Relaxed crystal structures

LuMg (Pm-3m), relaxed in r2SCAN:
{"group": "Pm-3m", "cell": {"a": 3.718}, "sites": [["Lu", "1a", 0, 0, 0], ["Mg", "1b", 0.5, 0.5, 0.5]]}

LuRh3B (Pm-3m), relaxed in r2SCAN:
{"group": "Pm-3m", "cell": {"a": 4.142}, "sites": [["Lu", "1a", 0, 0, 0], ["Rh", "3c", 0, 0.5, 0.5], ["B", "1b", 0.5, 0.5, 0.5]]}

LuRu3C (Pm-3m), relaxed in r2SCAN:
{"group": "Pm-3m", "cell": {"a": 4.106}, "sites": [["Lu", "1a", 0, 0, 0], ["Ru", "3c", 0, 0.5, 0.5], ["C", "1b", 0.5, 0.5, 0.5]]}

LuRu3B (Pm-3m), relaxed in r2SCAN:
{"group": "Pm-3m", "cell": {"a": 4.148}, "sites": [["Lu", "1a", 0, 0, 0], ["Ru", "3c", 0, 0.5, 0.5], ["B", "1b", 0.5, 0.5, 0.5]]}

LuRh3H (Pm-3m), relaxed in r2SCAN:
{"group": "Pm-3m", "cell": {"a": 4.014}, "sites": [["Lu", "1a", 0, 0, 0], ["Rh", "3c", 0, 0.5, 0.5], ["H", "1b", 0.5, 0.5, 0.5]]}

LuZr3C (Pm-3m), relaxed in r2SCAN:
{"group": "Pm-3m", "cell": {"a": 4.681}, "sites": [["Lu", "1a", 0, 0, 0], ["Zr", "3c", 0, 0.5, 0.5], ["C", "1b", 0.5, 0.5, 0.5]]}

Ca3Lu (Pm-3m), relaxed in r2SCAN:
{"group": "Pm-3m", "cell": {"a": 5.383}, "sites": [["Lu", "1a", 0, 0, 0], ["Ca", "3c", 0, 0.5, 0.5]]}

LiLu (Pm-3m), relaxed in r2SCAN:
{"group": "Pm-3m", "cell": {"a": 3.625}, "sites": [["Lu", "1a", 0, 0, 0], ["Li", "1b", 0.5, 0.5, 0.5]]}

LuRh3C (Pm-3m), relaxed in r2SCAN:
{"group": "Pm-3m", "cell": {"a": 4.118}, "sites": [["Lu", "1a", 0, 0, 0], ["Rh", "3c", 0, 0.5, 0.5], ["C", "1b", 0.5, 0.5, 0.5]]}
